Relaxed point defects in SiC (F-43m)

Each is one defect in a periodic cell, named by the atoms that it adds and removes. Nearby atoms may have rearranged, and its site needn't be the most stable one. Unless it was free, the lattice is the bulk crystal's, which may come from another functional.

Mn in place of one Si atom (C36MnSi35, charge +1, atomic moments summing to 2.2 μB), loosely relaxed in HSE06:
72
Lattice="0 -4.3563 8.7126 8.7126 0 4.3563 -4.3563 8.7126 0" pbc="T T T"
C 1.111 1.108 1.108
C -1.091 3.269 1.091
Si 2.194 -0.02 2.192
Si -0.017 2.191 2.19
Si -2.178 4.356 2.185
Si 0.002 6.527 2.177
C 1.091 -1.09 3.27
C -1.095 1.094 3.269
C 3.27 1.088 3.269
C 1.091 3.267 3.269
C -1.09 5.446 3.267
C 3.264 5.44 3.264
C 1.086 7.619 3.265
Si 2.166 6.52 4.336
Si 0.002 0.006 4.356
Si 4.357 -0.002 4.36
Si 2.18 2.179 4.358
Si 6.521 2.191 4.377
Si -0.001 4.359 4.353
Si 4.353 4.357 4.359
Si -2.172 6.536 4.358
C 3.268 -1.09 5.446
C 1.089 1.091 5.442
C 5.441 1.093 5.448
C -1.089 3.266 5.443
C 3.267 3.27 5.445
C -3.266 5.448 5.442
C 1.092 5.448 5.446
C 5.447 5.441 5.449
C 3.257 7.61 5.459
Si 0.02 -2.162 6.521
Si 4.361 -2.172 6.532
Si 2.182 0.009 6.53
Si 6.521 0.021 6.546
Si 0.002 2.18 6.532
Si 4.349 2.183 6.538
Si -2.168 4.376 6.522
Si 2.18 4.357 6.533
Si 4.378 6.521 6.549
C 1.093 -1.085 7.618
C 5.445 -1.09 7.625
C -1.086 1.088 7.623
C 3.267 1.089 7.623
C -3.254 3.252 7.611
C 1.088 3.268 7.621
C 5.445 3.266 7.624
C -1.087 5.449 7.619
C 3.267 5.445 7.627
Mn 0.001 -4.351 8.713
Si 2.192 -2.164 8.692
Si 6.536 -2.178 8.714
Si 0.004 -0.001 8.716
Si 4.353 0.002 8.712
Si -2.165 2.163 8.733
Si 2.176 2.176 8.705
Si 6.53 2.182 8.718
Si 0.001 4.354 8.708
Si 4.359 4.352 8.712
C 5.443 -3.268 9.8
C 3.272 -1.091 9.804
C 7.622 -1.085 9.8
C 1.091 1.087 9.8
C 5.446 1.089 9.807
C -1.086 3.263 9.802
C 3.264 3.264 9.798
Si 4.359 -2.18 10.894
Si 2.175 -0.007 10.886
Si 6.535 0.001 10.896
Si 4.334 2.163 10.877
Si 2.164 4.335 10.877
C 7.607 -3.252 11.962
C 5.444 -1.087 11.981

Mn in place of one Si atom (C36MnSi35, atomic moments summing to 2.9 μB), relaxed in HSE06:
72
Lattice="0 -4.3563 8.7126 8.7126 0 4.3563 -4.3563 8.7126 0" pbc="T T T"
C 1.12 1.125 1.138
C -1.09 3.269 1.091
Si 2.186 -0.016 2.192
Si -0.018 2.178 2.194
Si -2.18 4.362 2.178
Si 2.178 4.356 2.18
Si 0.002 6.533 2.176
C 1.09 -1.09 3.277
C -1.099 1.092 3.282
C 3.271 1.089 3.271
C 1.092 3.27 3.267
C -1.085 5.445 3.264
C 3.269 5.449 3.268
C 1.09 7.62 3.267
Si 0.009 4.358 4.35
Si 0.002 0.007 4.359
Si 4.361 -0.001 4.359
Si -2.181 2.183 4.365
Si 2.18 2.181 4.357
Si 6.533 2.174 4.372
Si 4.357 4.362 4.357
Si -2.169 6.537 4.354
Si 2.181 6.54 4.363
Mn 4.356 8.696 4.358
C 3.273 -1.089 5.446
C 1.092 1.093 5.446
C -1.073 3.273 5.426
C 3.268 3.271 5.445
C -3.258 5.445 5.429
C 1.093 5.446 5.444
C 5.441 5.453 5.447
C 5.44 1.087 5.453
C 3.206 7.603 5.53
Si 0.02 -2.174 6.516
Si 4.364 -2.174 6.536
Si 2.182 0.003 6.531
Si -0.002 2.183 6.53
Si 4.354 2.181 6.536
Si -2.161 4.361 6.51
Si 2.179 4.359 6.535
Si 6.518 0.002 6.561
Si 4.352 6.536 6.551
C -3.209 3.252 7.542
C 1.093 -1.089 7.62
C 5.428 -1.086 7.642
C -1.088 1.087 7.621
C 3.266 1.088 7.623
C 1.087 3.267 7.621
C 5.446 3.267 7.623
C -1.081 5.444 7.614
C 3.265 5.437 7.634
Si 2.183 -2.184 8.696
Si 6.532 -2.174 8.715
Si 0.001 -0.002 8.71
Si 4.346 -0.005 8.719
Si -2.18 2.184 8.708
Si 2.174 2.175 8.707
Si -0.002 4.355 8.709
Si 4.357 4.353 8.713
C 5.442 -3.269 9.8
C 3.261 -1.092 9.805
C 7.625 -1.083 9.798
C 1.089 1.086 9.8
C 5.44 1.081 9.801
C -1.089 3.264 9.8
C 3.266 3.258 9.793
Si 4.356 -2.178 10.891
Si 6.534 0 10.891
Si 4.357 2.177 10.881
Si 2.174 4.339 10.876
C 7.597 -3.231 11.925
C 5.445 -1.092 11.983

Mn in place of one Si atom (C36MnSi35, charge -1, atomic moments summing to 3.6 μB), relaxed in HSE06:
72
Lattice="0 -4.3563 8.7126 8.7126 0 4.3563 -4.3563 8.7126 0" pbc="T T T"
C 1.181 1.176 1.121
C -1.093 3.277 1.089
Si 2.185 0.004 2.162
Si 0.008 2.184 2.161
Si -2.18 4.359 2.181
Si 2.183 4.356 2.18
Si 0.001 6.534 2.182
C -1.087 1.091 3.248
C 1.087 -1.089 3.256
C 3.272 1.09 3.273
C 1.089 3.275 3.269
C -1.091 5.444 3.272
C 3.256 5.444 3.271
C 1.08 7.621 3.272
Si -0.001 0.006 4.34
Si 4.356 0.003 4.359
Si -2.173 2.175 4.352
Si 2.177 2.182 4.352
Si 6.516 2.2 4.353
Si -0.003 4.347 4.356
Si 4.346 4.368 4.358
Si -2.185 6.535 4.358
Si 2.16 6.521 4.366
C 3.265 -1.088 5.446
C 1.09 1.089 5.439
C 5.436 1.096 5.447
C -1.084 3.26 5.434
C 3.263 3.27 5.448
C 1.067 5.423 5.443
C 5.448 5.437 5.447
C -3.268 5.443 5.457
C 3.176 7.531 5.494
Si -0.009 -2.169 6.544
Si 2.179 0.004 6.534
Si 6.533 -0.011 6.517
Si 0.001 2.174 6.535
Si 4.355 2.183 6.537
Si -2.172 4.341 6.546
Si 2.175 4.359 6.537
Si 0.003 6.531 6.533
Si 4.343 6.529 6.523
C 1.102 -1.086 7.621
C 5.435 -1.087 7.627
C -1.065 1.064 7.624
C 3.266 1.094 7.627
C -3.17 3.179 7.584
C 1.092 3.263 7.626
C 5.445 3.267 7.628
C -1.079 5.444 7.619
C 3.27 5.432 7.638
Mn 0.002 -4.353 8.711
Si 2.203 -2.165 8.709
Si 6.533 -2.177 8.71
Si 0.012 -0.009 8.713
Si 4.365 0.005 8.712
Si -2.159 2.158 8.71
Si 2.182 2.181 8.724
Si 0.001 4.356 8.711
Si 4.356 4.353 8.728
C 5.438 -3.267 9.796
C 3.284 -1.066 9.799
C 7.626 -1.078 9.785
C 1.092 1.087 9.806
C 5.45 1.088 9.792
C -1.078 3.259 9.8
C 3.271 3.264 9.822
Si 4.355 -2.17 10.889
Si 6.536 0.001 10.89
Si 4.369 2.171 10.909
Si 2.174 4.368 10.909
C 7.536 -3.167 11.938
C 5.423 -1.065 11.981

Mn in place of one Si atom (C36MnSi35, charge -2, atomic moments summing to 4.3 μB), relaxed in HSE06:
72
Lattice="0 -4.3563 8.7126 8.7126 0 4.3563 -4.3563 8.7126 0" pbc="T T T"
C -1.085 3.269 1.089
C 1.195 1.19 1.195
Si 2.181 0.019 2.178
Si 0.025 2.179 2.175
Si -2.176 4.356 2.173
Si 2.185 4.362 2.185
Si -0.001 6.54 2.179
C 1.093 -1.09 3.269
C -1.083 1.096 3.26
C 3.291 1.086 3.291
C 1.095 3.289 3.282
C -1.087 5.444 3.267
C 3.259 5.452 3.271
C 1.087 7.623 3.27
Si 0.002 0.009 4.341
Si 6.537 2.182 4.336
Si 4.371 0.002 4.367
Si -2.17 2.173 4.354
Si 2.184 2.183 4.353
Si 0.004 4.353 4.359
Si 4.349 4.374 4.356
Si -2.182 6.533 4.356
Si 2.179 6.54 4.381
C 3.269 -1.093 5.448
C 1.095 1.09 5.442
C -1.076 3.266 5.425
C -3.269 5.443 5.442
C 1.068 5.43 5.446
C 5.447 5.443 5.449
C 5.452 1.09 5.453
C 3.268 3.272 5.45
C 3.167 7.52 5.551
Si -0.02 -2.178 6.532
Si 2.178 -0.004 6.535
Si 6.542 -0.02 6.535
Si -0.003 2.175 6.529
Si 4.362 2.178 6.533
Si -2.184 4.334 6.534
Si 2.174 4.361 6.538
Si 0 6.528 6.541
Si 4.338 6.534 6.536
C -3.165 3.162 7.52
C 1.099 -1.096 7.621
C 5.423 -1.086 7.635
C -1.066 1.066 7.624
C 3.264 1.093 7.623
C 1.084 3.263 7.623
C 5.448 3.265 7.625
C -1.098 5.443 7.616
C 3.268 5.423 7.646
Mn -0.001 -4.354 8.712
Si 2.179 -2.185 8.734
Si 6.528 -2.176 8.711
Si 0.01 -0.013 8.709
Si 4.357 0 8.716
Si -2.18 2.177 8.691
Si 2.179 2.182 8.718
Si 4.354 4.347 8.725
Si -0.018 4.359 8.705
C 5.419 -3.27 9.781
C 3.278 -1.065 9.802
C 7.626 -1.069 9.776
C 1.09 1.088 9.803
C 5.445 1.077 9.778
C -1.089 3.263 9.8
C 3.265 3.26 9.809
Si 4.354 -2.17 10.892
Si 6.534 0.004 10.885
Si 4.377 2.175 10.896
Si 2.174 4.378 10.892
C 7.517 -3.161 11.873
C 5.426 -1.063 11.983

Mn in place of one Si atom (C36MnSi35, charge +3), loosely relaxed in HSE06:
72
Lattice="0 -4.3563 8.7126 8.7126 0 4.3563 -4.3563 8.7126 0" pbc="T T T"
Mn 0.002 0.002 0.002
C 1.042 1.051 1.038
C -1.092 3.271 1.092
Si 2.204 -0.045 2.202
Si -0.047 2.2 2.206
Si -2.183 4.355 2.196
Si 0.003 6.515 2.174
C 1.091 -1.088 3.273
C -1.097 1.093 3.279
C 3.257 1.087 3.255
C 1.089 3.254 3.261
C -1.086 5.444 3.267
C 3.266 5.431 3.26
C 1.088 7.623 3.262
Si -0.003 4.355 4.35
Si 2.157 6.505 4.306
Si 0.004 0.005 4.367
Si 4.351 -0.002 4.354
Si 2.176 2.173 4.358
Si 6.505 2.202 4.402
Si 4.354 4.344 4.362
Si -2.16 6.539 4.359
C 3.272 -1.085 5.444
C 1.084 1.092 5.446
C 5.436 1.09 5.444
C 3.265 3.265 5.439
C -3.265 5.448 5.442
C 5.444 5.438 5.446
C 1.108 5.457 5.443
C 3.321 7.673 5.4
C -1.097 3.269 5.453
Si 4.371 -2.164 6.522
Si 0.045 -2.147 6.509
Si 2.187 0.016 6.523
Si 0.002 2.183 6.537
Si 4.343 2.188 6.542
Si -2.153 4.403 6.513
Si 2.185 4.355 6.531
Si 6.507 0.048 6.559
Si 4.403 6.51 6.562
C 1.091 -1.077 7.62
C 5.457 -1.09 7.621
C -1.1 1.1 7.625
C 3.268 1.088 7.626
C 1.091 3.273 7.618
C 5.44 3.268 7.627
C -1.077 5.453 7.621
C 3.268 5.458 7.614
C -3.314 3.315 7.678
Si 2.203 -2.15 8.664
Si 6.543 -2.176 8.716
Si -0.001 0.005 8.716
Si 4.348 0.001 8.708
Si 2.168 2.172 8.698
Si 6.518 2.189 8.726
Si 0.012 4.354 8.708
Si 4.36 4.359 8.708
Si -2.154 2.151 8.759
C 5.459 -3.265 9.809
C 3.266 -1.104 9.804
C 7.622 -1.092 9.815
C 1.09 1.085 9.797
C 5.445 1.096 9.823
C -1.083 3.267 9.8
C 3.265 3.269 9.794
Si 4.36 -2.188 10.892
Si 2.167 -0.016 10.878
Si 6.535 -0.001 10.903
Si 4.306 2.151 10.863
Si 2.153 4.312 10.861
C 7.68 -3.314 12.03
C 5.452 -1.103 11.98

Mn in place of one Si atom (C36MnSi35, charge -3, atomic moments summing to 3.1 μB), relaxed in HSE06:
72
Lattice="0 -4.3563 8.7126 8.7126 0 4.3563 -4.3563 8.7126 0" pbc="T T T"
C 1.19 1.14 1.139
C -1.088 3.267 1.087
Si 2.195 0.002 2.175
Si 0.005 2.16 2.155
Si -2.175 4.355 2.173
Si 2.188 4.36 2.185
Si 0.003 6.535 2.181
C 1.095 -1.091 3.264
C -1.087 1.093 3.26
C 3.283 1.088 3.281
C 1.092 3.272 3.267
C -1.09 5.442 3.265
C 3.259 5.455 3.274
C 1.081 7.623 3.27
Si -0.002 0.006 4.341
Si 6.54 2.175 4.341
Si 4.363 0.002 4.363
Mn 8.71 0.002 4.36
Si -2.171 2.175 4.356
Si 2.186 2.184 4.351
Si -0.002 4.351 4.35
Si 4.346 4.373 4.356
Si -2.179 6.534 4.357
Si 2.18 6.546 4.376
C 3.269 -1.092 5.445
C 1.095 1.089 5.439
C 5.44 1.093 5.449
C -1.08 3.265 5.429
C 3.265 3.273 5.45
C -3.266 5.443 5.444
C 1.072 5.429 5.44
C 5.446 5.446 5.452
C 3.175 7.536 5.538
Si -0.024 -2.18 6.535
Si 4.362 -2.177 6.536
Si 2.18 -0.003 6.534
Si 6.54 -0.009 6.526
Si -0.004 2.172 6.53
Si 4.355 2.181 6.535
Si -2.169 4.351 6.534
Si 2.176 4.361 6.538
Si 4.332 6.538 6.536
C 1.097 -1.095 7.618
C 5.427 -1.081 7.637
C -1.072 1.07 7.626
C 3.264 1.09 7.624
C -3.17 3.214 7.575
C 1.085 3.26 7.622
C 5.446 3.265 7.627
C -1.083 5.445 7.611
C 3.268 5.427 7.645
Si 2.193 -2.181 8.712
Si 6.53 -2.175 8.713
Si 0.007 -0.013 8.711
Si 4.353 0.004 8.719
Si -2.166 2.175 8.711
Si 2.181 2.18 8.717
Si 4.35 4.35 8.724
Si -0.009 4.357 8.703
C 5.424 -3.272 9.784
C 3.274 -1.074 9.804
C 7.627 -1.072 9.78
C 1.093 1.084 9.804
C 5.443 1.092 9.801
C -1.076 3.258 9.803
C 3.261 3.264 9.808
Si 4.357 -2.171 10.892
Si 6.536 0 10.891
Si 4.358 2.196 10.912
Si 2.177 4.374 10.901
C 7.529 -3.176 11.891
C 5.426 -1.066 11.986
